Relaxed structures from a DFT study of SiH3OC(CH3)(CHC(CH3)(O)) adsorbed on Si-terminated NiSi2(111)

They can include metastable forms and reference structures, such as a clean host or a free molecule. Learned potentials proposed many of the starting structures, and made any amorphous part.

A slab (C5H10Ni36O2Si73), relaxed in rev-vdW-DF2 with the first 54 atoms held:
126
Lattice="11.5344 0 0 -5.7672 9.9891 0 0 0 30" pbc="T T F"
Si 0 2.22 6
Si 3.845 2.22 6
Si 7.69 2.22 6
Si -1.922 5.55 6
Si 1.922 5.55 6
Si 5.767 5.55 6
Si -3.845 8.879 6
Si 0 8.879 6
Si 3.845 8.879 6
Ni 1.922 1.11 6.785
Ni 5.767 1.11 6.785
Ni 9.612 1.11 6.785
Ni 0 4.44 6.785
Ni 3.845 4.44 6.785
Ni 7.69 4.44 6.785
Ni -1.922 7.769 6.785
Ni 1.922 7.769 6.785
Ni 5.767 7.769 6.785
Si 0 0 7.57
Si 3.845 0 7.57
Si 7.69 0 7.57
Si -1.922 3.33 7.57
Si 1.922 3.33 7.57
Si 5.767 3.33 7.57
Si -3.845 6.659 7.57
Si 0 6.659 7.57
Si 3.845 6.659 7.57
Si 1.922 1.11 9.139
Si 5.767 1.11 9.139
Si 9.612 1.11 9.139
Si 0 4.44 9.139
Si 3.845 4.44 9.139
Si 7.69 4.44 9.139
Si -1.922 7.769 9.139
Si 1.922 7.769 9.139
Si 5.767 7.769 9.139
Ni 0 0 9.924
Ni 3.845 0 9.924
Ni 7.69 0 9.924
Ni -1.922 3.33 9.924
Ni 1.922 3.33 9.924
Ni 5.767 3.33 9.924
Ni -3.845 6.659 9.924
Ni 0 6.659 9.924
Ni 3.845 6.659 9.924
Si 0 2.22 10.709
Si 3.845 2.22 10.709
Si 7.69 2.22 10.709
Si -1.922 5.55 10.709
Si 1.922 5.55 10.709
Si 5.767 5.55 10.709
Si -3.845 8.879 10.709
Si 0 8.879 10.709
Si 3.845 8.879 10.709
Si -1.891 3.314 12.275
Si 1.956 3.31 12.277
Si 5.8 3.309 12.277
Si -3.812 6.638 12.281
Si 0.031 6.638 12.283
Si 3.878 6.638 12.275
Si -5.733 9.97 12.27
Si -1.89 9.967 12.278
Si 1.956 9.969 12.267
Ni 0.03 2.198 13.056
Ni 3.881 2.196 13.056
Ni 7.729 2.194 13.055
Ni -1.891 5.526 13.07
Ni 1.959 5.53 13.058
Ni 5.802 5.527 13.061
Ni -3.814 8.858 13.058
Ni 0.043 8.862 13.053
Ni 3.881 8.86 13.054
Si 1.957 1.087 13.849
Si 7.726 4.415 13.847
Si -1.881 7.748 13.836
Si 1.959 7.746 13.848
Si 5.805 7.746 13.848
Si 5.806 1.086 13.854
Si 9.649 1.086 13.855
Si 0.038 4.421 13.852
Si 3.88 4.413 13.852
Si 0.052 2.192 15.437
Si 3.9 2.181 15.44
Si 7.751 2.186 15.436
Si 3.901 8.847 15.431
Si -1.873 5.529 15.498
Si 1.988 5.513 15.458
Si 5.819 5.519 15.46
Si -3.788 8.847 15.464
Si 0.06 8.85 15.456
Ni 0.063 4.409 16.141
Ni 7.739 4.4 16.137
Ni 1.99 7.734 16.139
Ni 5.812 7.741 16.14
Ni -1.859 7.751 16.1
Ni 1.974 1.089 16.152
Ni 5.829 1.082 16.158
Ni 9.668 1.074 16.165
Ni 3.901 4.399 16.158
Si -1.866 3.3 16.886
Si 1.97 3.302 16.89
Si 5.824 3.294 16.869
Si 3.897 6.632 16.897
Si -5.706 9.947 16.87
Si -1.876 9.938 16.892
Si 1.977 9.946 16.88
Si -3.807 6.632 16.965
Si 0.08 6.633 16.97
H -1.985 5.374 18.594
O 0.099 6.728 18.671
C -2.193 6.365 19.022
C -3.636 6.701 18.993
C -1.102 7.137 19.242
H -0.761 9.252 19.33
H 7.257 4.673 19.379
H 5.931 5.859 19.417
O -3.895 8.049 19.351
C 6.988 5.695 19.68
H 5.06 8.257 19.852
C -0.977 8.404 20.008
H 0.814 0.165 20.143
Si 6.421 8.683 20.29
H -1.884 8.629 20.577
H -0.118 8.319 20.692
H 7.104 5.767 20.774
H 6.61 8.286 21.72

A slab (C5H10Ni36O2Si73), relaxed in rev-vdW-DF2 with the first 54 atoms held:
126
Lattice="11.5344 0 0 -5.7672 9.9891 0 0 0 30" pbc="T T F"
Si 0 2.22 6
Si 3.845 2.22 6
Si 7.69 2.22 6
Si -1.922 5.55 6
Si 1.922 5.55 6
Si 5.767 5.55 6
Si -3.845 8.879 6
Si 0 8.879 6
Si 3.845 8.879 6
Ni 1.922 1.11 6.785
Ni 5.767 1.11 6.785
Ni 9.612 1.11 6.785
Ni 0 4.44 6.785
Ni 3.845 4.44 6.785
Ni 7.69 4.44 6.785
Ni -1.922 7.769 6.785
Ni 1.922 7.769 6.785
Ni 5.767 7.769 6.785
Si 0 0 7.57
Si 3.845 0 7.57
Si 7.69 0 7.57
Si -1.922 3.33 7.57
Si 1.922 3.33 7.57
Si 5.767 3.33 7.57
Si -3.845 6.659 7.57
Si 0 6.659 7.57
Si 3.845 6.659 7.57
Si 1.922 1.11 9.139
Si 5.767 1.11 9.139
Si 9.612 1.11 9.139
Si 0 4.44 9.139
Si 3.845 4.44 9.139
Si 7.69 4.44 9.139
Si -1.922 7.769 9.139
Si 1.922 7.769 9.139
Si 5.767 7.769 9.139
Ni 0 0 9.924
Ni 3.845 0 9.924
Ni 7.69 0 9.924
Ni -1.922 3.33 9.924
Ni 1.922 3.33 9.924
Ni 5.767 3.33 9.924
Ni -3.845 6.659 9.924
Ni 0 6.659 9.924
Ni 3.845 6.659 9.924
Si 0 2.22 10.709
Si 3.845 2.22 10.709
Si 7.69 2.22 10.709
Si -1.922 5.55 10.709
Si 1.922 5.55 10.709
Si 5.767 5.55 10.709
Si -3.845 8.879 10.709
Si 0 8.879 10.709
Si 3.845 8.879 10.709
Si -1.886 3.314 12.28
Si 1.956 3.319 12.271
Si 5.801 3.31 12.273
Si -3.812 6.641 12.278
Si 0.032 6.64 12.276
Si 3.87 6.636 12.265
Si -5.735 9.97 12.277
Si -1.892 9.969 12.279
Si 1.954 9.966 12.279
Ni 5.791 5.528 13.048
Ni 3.877 8.841 13.048
Ni 0.046 2.209 13.053
Ni 3.879 2.208 13.054
Ni 7.725 2.2 13.061
Ni -1.884 5.53 13.062
Ni 1.955 5.535 13.082
Ni -3.814 8.859 13.062
Ni 0.035 8.854 13.058
Si 5.802 1.085 13.837
Si 9.655 1.08 13.793
Si 7.722 4.424 13.822
Si 1.965 1.092 13.851
Si 0.032 4.42 13.872
Si 3.878 4.421 13.868
Si -1.886 7.748 13.858
Si 5.801 7.741 13.852
Si 1.957 7.757 13.884
Si 3.901 2.199 15.437
Si 5.804 5.514 15.429
Si -3.795 8.845 15.445
Si 3.908 8.831 15.445
Si 0.068 2.191 15.453
Si 7.754 2.182 15.47
Si -1.873 5.514 15.473
Si 1.957 5.536 15.468
Si 0.046 8.845 15.462
Ni 9.697 1.055 16.043
Ni 5.819 1.079 16.123
Ni 7.723 4.417 16.097
Ni 1.994 1.077 16.157
Ni 0.037 4.404 16.177
Ni 3.882 4.417 16.182
Ni -1.875 7.738 16.164
Ni 5.826 7.719 16.159
Ni 1.972 7.769 16.202
Si 9.606 3.246 16.942
Si 1.957 3.297 16.886
Si 5.84 3.293 16.891
Si -3.794 6.606 16.886
Si 0.047 6.63 16.911
Si 3.889 6.646 16.898
Si -5.728 9.96 16.873
Si -1.861 9.963 16.876
Si 7.774 0.028 16.965
O 7.944 0.351 18.623
C 9.369 3.12 18.915
H -0.065 2.549 19.166
H 5.385 0.746 19.279
H 10.304 1.2 19.27
C 7.413 1.436 19.289
C 8.006 2.654 19.348
O -2.049 4.507 19.304
C -1.064 2.254 19.526
H 7.45 3.418 19.898
C 6.14 1.113 19.998
H 0.431 4.949 20.051
H -1.283 6.68 20.232
Si -1.001 5.226 20.371
H 5.735 1.983 20.53
H -1.09 2.34 20.625
H 6.317 0.298 20.718
H -1.266 4.785 21.776

A slab (C5H10Ni36O2Si73), relaxed in rev-vdW-DF2 with the first 54 atoms held:
126
Lattice="11.5344 0 0 -5.7672 9.9891 0 0 0 30" pbc="T T F"
Si 0 2.22 6
Si 3.845 2.22 6
Si 7.69 2.22 6
Si -1.922 5.55 6
Si 1.922 5.55 6
Si 5.767 5.55 6
Si -3.845 8.879 6
Si 0 8.879 6
Si 3.845 8.879 6
Ni 1.922 1.11 6.785
Ni 5.767 1.11 6.785
Ni 9.612 1.11 6.785
Ni 0 4.44 6.785
Ni 3.845 4.44 6.785
Ni 7.69 4.44 6.785
Ni -1.922 7.769 6.785
Ni 1.922 7.769 6.785
Ni 5.767 7.769 6.785
Si 0 0 7.57
Si 3.845 0 7.57
Si 7.69 0 7.57
Si -1.922 3.33 7.57
Si 1.922 3.33 7.57
Si 5.767 3.33 7.57
Si -3.845 6.659 7.57
Si 0 6.659 7.57
Si 3.845 6.659 7.57
Si 1.922 1.11 9.139
Si 5.767 1.11 9.139
Si 9.612 1.11 9.139
Si 0 4.44 9.139
Si 3.845 4.44 9.139
Si 7.69 4.44 9.139
Si -1.922 7.769 9.139
Si 1.922 7.769 9.139
Si 5.767 7.769 9.139
Ni 0 0 9.924
Ni 3.845 0 9.924
Ni 7.69 0 9.924
Ni -1.922 3.33 9.924
Ni 1.922 3.33 9.924
Ni 5.767 3.33 9.924
Ni -3.845 6.659 9.924
Ni 0 6.659 9.924
Ni 3.845 6.659 9.924
Si 0 2.22 10.709
Si 3.845 2.22 10.709
Si 7.69 2.22 10.709
Si -1.922 5.55 10.709
Si 1.922 5.55 10.709
Si 5.767 5.55 10.709
Si -3.845 8.879 10.709
Si 0 8.879 10.709
Si 3.845 8.879 10.709
Si -1.883 3.31 12.27
Si 1.957 3.311 12.281
Si 5.795 3.308 12.276
Si -3.812 6.637 12.269
Si 0.034 6.639 12.273
Si 3.877 6.641 12.278
Si -5.731 9.974 12.279
Si -1.893 9.972 12.282
Si 1.957 9.971 12.277
Ni 7.729 2.208 13.049
Ni 0.034 8.857 13.05
Ni 0.039 2.203 13.067
Ni 3.876 2.201 13.073
Ni -1.887 5.527 13.06
Ni 1.956 5.53 13.057
Ni 5.805 5.525 13.055
Ni -3.811 8.85 13.053
Ni 3.884 8.863 13.057
Si 1.963 1.081 13.847
Si 5.805 1.087 13.832
Si -1.883 7.75 13.849
Si 1.961 7.75 13.845
Si 5.806 7.744 13.848
Si 9.652 1.096 13.852
Si 0.041 4.418 13.861
Si 3.879 4.418 13.851
Si 7.728 4.42 13.859
Si 7.75 2.197 15.428
Si -1.86 5.516 15.438
Si 5.827 5.51 15.435
Si 0.065 8.843 15.445
Si 3.909 8.856 15.439
Si 0.074 2.19 15.482
Si 3.888 2.186 15.515
Si 1.976 5.523 15.458
Si -3.792 8.839 15.454
Ni 1.982 1.057 16.116
Ni 5.84 1.08 16.106
Ni 3.905 4.421 16.139
Ni -1.859 7.729 16.144
Ni 1.986 7.747 16.146
Ni 9.663 1.084 16.155
Ni 0.058 4.415 16.159
Ni 7.749 4.412 16.172
Ni 5.821 7.725 16.15
Si -1.86 3.304 16.874
Si 5.806 3.291 16.885
Si -3.779 6.638 16.882
Si 0.056 6.634 16.896
Si 3.903 6.629 16.865
Si -5.71 9.953 16.893
Si 1.973 9.966 16.874
Si 2.002 3.332 17.015
Si -1.827 9.911 16.964
H 1.918 1.062 18.686
O -1.676 9.951 18.66
C 2.665 1.764 19.066
C 2.156 3.147 19.078
C 3.899 1.222 19.225
H 0.087 2.534 19.282
H 6.001 1.616 19.416
H 0.34 4.27 19.54
H 1.889 6.396 19.468
O 3.099 4.075 19.568
C 0.778 3.275 19.713
C 5.072 1.713 19.998
H 4.931 2.752 20.315
Si 2.83 5.559 20.27
H 4.175 6.191 20.328
H 0.846 3.087 20.797
H 5.189 1.078 20.893
H 2.275 5.399 21.647

A slab (C5H10Ni36O2Si73), relaxed in rev-vdW-DF2 with the first 54 atoms held:
126
Lattice="11.5344 0 0 -5.7672 9.9891 0 0 0 30" pbc="T T F"
Si 0 2.22 6
Si 3.845 2.22 6
Si 7.69 2.22 6
Si -1.922 5.55 6
Si 1.922 5.55 6
Si 5.767 5.55 6
Si -3.845 8.879 6
Si 0 8.879 6
Si 3.845 8.879 6
Ni 1.922 1.11 6.785
Ni 5.767 1.11 6.785
Ni 9.612 1.11 6.785
Ni 0 4.44 6.785
Ni 3.845 4.44 6.785
Ni 7.69 4.44 6.785
Ni -1.922 7.769 6.785
Ni 1.922 7.769 6.785
Ni 5.767 7.769 6.785
Si 0 0 7.57
Si 3.845 0 7.57
Si 7.69 0 7.57
Si -1.922 3.33 7.57
Si 1.922 3.33 7.57
Si 5.767 3.33 7.57
Si -3.845 6.659 7.57
Si 0 6.659 7.57
Si 3.845 6.659 7.57
Si 1.922 1.11 9.139
Si 5.767 1.11 9.139
Si 9.612 1.11 9.139
Si 0 4.44 9.139
Si 3.845 4.44 9.139
Si 7.69 4.44 9.139
Si -1.922 7.769 9.139
Si 1.922 7.769 9.139
Si 5.767 7.769 9.139
Ni 0 0 9.924
Ni 3.845 0 9.924
Ni 7.69 0 9.924
Ni -1.922 3.33 9.924
Ni 1.922 3.33 9.924
Ni 5.767 3.33 9.924
Ni -3.845 6.659 9.924
Ni 0 6.659 9.924
Ni 3.845 6.659 9.924
Si 0 2.22 10.709
Si 3.845 2.22 10.709
Si 7.69 2.22 10.709
Si -1.922 5.55 10.709
Si 1.922 5.55 10.709
Si 5.767 5.55 10.709
Si -3.845 8.879 10.709
Si 0 8.879 10.709
Si 3.845 8.879 10.709
Si -1.89 3.309 12.273
Si 1.954 3.318 12.272
Si 5.797 3.314 12.279
Si -3.812 6.641 12.279
Si 0.041 6.634 12.265
Si 3.879 6.64 12.276
Si -5.733 9.968 12.278
Si -1.889 9.969 12.278
Si 1.957 9.965 12.279
Ni -1.875 5.528 13.047
Ni 0.038 8.839 13.049
Ni 0.035 2.207 13.054
Ni 3.87 2.208 13.053
Ni 7.724 2.2 13.06
Ni 1.963 5.534 13.082
Ni 5.8 5.53 13.064
Ni -3.806 8.858 13.062
Ni 3.879 8.854 13.058
Si 5.798 1.078 13.792
Si 9.651 1.083 13.835
Si 7.732 4.424 13.821
Si 1.955 1.092 13.852
Si 0.042 4.42 13.867
Si 3.889 4.418 13.87
Si -1.881 7.741 13.853
Si 5.805 7.748 13.858
Si 1.964 7.755 13.886
Si 0.058 2.196 15.437
Si -1.844 5.514 15.428
Si -3.779 8.844 15.447
Si 0.053 8.831 15.447
Si 3.889 2.189 15.455
Si 7.74 2.182 15.467
Si 2 5.535 15.468
Si 5.832 5.513 15.473
Si 3.914 8.841 15.46
Ni 5.796 1.054 16.041
Ni 9.673 1.076 16.121
Ni 7.772 4.416 16.094
Ni 1.965 1.076 16.159
Ni 0.077 4.415 16.182
Ni 3.921 4.403 16.174
Ni -1.864 7.72 16.16
Ni 5.835 7.736 16.166
Ni 1.99 7.767 16.205
Si 5.887 3.244 16.933
Si -1.882 3.29 16.884
Si 1.999 3.296 16.887
Si -3.782 6.606 16.879
Si 0.067 6.644 16.898
Si 3.911 6.623 16.921
Si -5.719 9.96 16.874
Si -1.85 9.961 16.878
Si 7.718 0.024 16.962
O 7.534 0.355 18.621
C 6.129 3.135 18.904
H 4.031 2.629 19.191
H 10.098 0.733 19.267
H 5.153 1.234 19.303
C 8.074 1.438 19.277
C 7.492 2.662 19.327
O 5.92 4.518 19.259
C 5.021 2.297 19.542
H 8.092 3.41 19.854
C 9.348 1.111 19.985
H 7.965 5.727 20.353
H 9.762 1.982 20.509
Si 6.51 5.418 20.517
H 5.723 6.679 20.474
H 5.063 2.417 20.637
H 9.165 0.304 20.712
H 6.326 4.723 21.829

A slab (C5H10Ni36O2Si73), relaxed in rev-vdW-DF2 with the first 54 atoms held:
126
Lattice="11.5344 0 0 -5.7672 9.9891 0 0 0 30" pbc="T T F"
Si 0 2.22 6
Si 3.845 2.22 6
Si 7.69 2.22 6
Si -1.922 5.55 6
Si 1.922 5.55 6
Si 5.767 5.55 6
Si -3.845 8.879 6
Si 0 8.879 6
Si 3.845 8.879 6
Ni 1.922 1.11 6.785
Ni 5.767 1.11 6.785
Ni 9.612 1.11 6.785
Ni 0 4.44 6.785
Ni 3.845 4.44 6.785
Ni 7.69 4.44 6.785
Ni -1.922 7.769 6.785
Ni 1.922 7.769 6.785
Ni 5.767 7.769 6.785
Si 0 0 7.57
Si 3.845 0 7.57
Si 7.69 0 7.57
Si -1.922 3.33 7.57
Si 1.922 3.33 7.57
Si 5.767 3.33 7.57
Si -3.845 6.659 7.57
Si 0 6.659 7.57
Si 3.845 6.659 7.57
Si 1.922 1.11 9.139
Si 5.767 1.11 9.139
Si 9.612 1.11 9.139
Si 0 4.44 9.139
Si 3.845 4.44 9.139
Si 7.69 4.44 9.139
Si -1.922 7.769 9.139
Si 1.922 7.769 9.139
Si 5.767 7.769 9.139
Ni 0 0 9.924
Ni 3.845 0 9.924
Ni 7.69 0 9.924
Ni -1.922 3.33 9.924
Ni 1.922 3.33 9.924
Ni 5.767 3.33 9.924
Ni -3.845 6.659 9.924
Ni 0 6.659 9.924
Ni 3.845 6.659 9.924
Si 0 2.22 10.709
Si 3.845 2.22 10.709
Si 7.69 2.22 10.709
Si -1.922 5.55 10.709
Si 1.922 5.55 10.709
Si 5.767 5.55 10.709
Si -3.845 8.879 10.709
Si 0 8.879 10.709
Si 3.845 8.879 10.709
Si -1.889 3.313 12.269
Si 1.955 3.31 12.27
Si 5.801 3.311 12.273
Si -3.812 6.64 12.273
Si 0.035 6.64 12.272
Si 3.879 6.64 12.276
Si -5.736 9.968 12.273
Si -1.891 9.968 12.277
Si 1.956 9.969 12.273
Ni 0.034 2.2 13.061
Ni 3.879 2.202 13.058
Ni 7.73 2.202 13.062
Ni -1.886 5.53 13.064
Ni 1.958 5.525 13.062
Ni 5.804 5.527 13.066
Ni -3.814 8.856 13.062
Ni 0.037 8.856 13.06
Ni 3.879 8.86 13.066
Si 1.963 1.086 13.843
Si 5.803 1.087 13.831
Si 1.96 7.745 13.848
Si 9.652 1.088 13.854
Si 0.038 4.416 13.851
Si 3.883 4.416 13.852
Si 7.73 4.419 13.853
Si 5.803 7.746 13.854
Si -1.885 7.754 13.851
Si 0.055 2.184 15.44
Si 7.742 2.186 15.439
Si -1.871 5.529 15.44
Si 1.977 5.509 15.44
Si 5.827 5.515 15.45
Si 3.894 2.197 15.45
Si -3.806 8.838 15.455
Si 0.067 8.845 15.455
Si 3.901 8.853 15.45
Ni 1.974 1.074 16.135
Ni 5.817 1.077 16.115
Ni 9.666 1.079 16.165
Ni 0.051 4.405 16.159
Ni 3.898 4.408 16.161
Ni 7.75 4.411 16.163
Ni 1.986 7.729 16.152
Ni 5.816 7.731 16.162
Ni -1.868 7.752 16.15
Si -1.87 3.297 16.865
Si 1.975 3.284 16.897
Si 5.821 3.288 16.884
Si -3.779 6.639 16.905
Si 0.05 6.631 16.86
Si 3.899 6.623 16.871
Si -5.703 9.962 16.903
Si -1.885 9.975 16.931
Si 1.954 9.967 16.897
O 3.891 0.181 18.676
H 4.074 8.67 19.215
H 5.92 1.938 19.288
H -0.888 7.934 19.346
C 4.958 0.061 19.466
H 2.305 6.842 19.646
C -0.267 8.771 19.669
C 5.41 1.333 20.072
H 0.667 6.336 20.128
C 0.996 8.459 20.145
H 9.667 0.911 20.281
C 1.466 7.059 20.334
H 4.526 1.918 20.368
O 1.868 9.447 20.384
Si 3.563 9.459 20.367
H 6.093 1.195 20.915
H 1.834 6.912 21.363
H 4.043 8.873 21.653
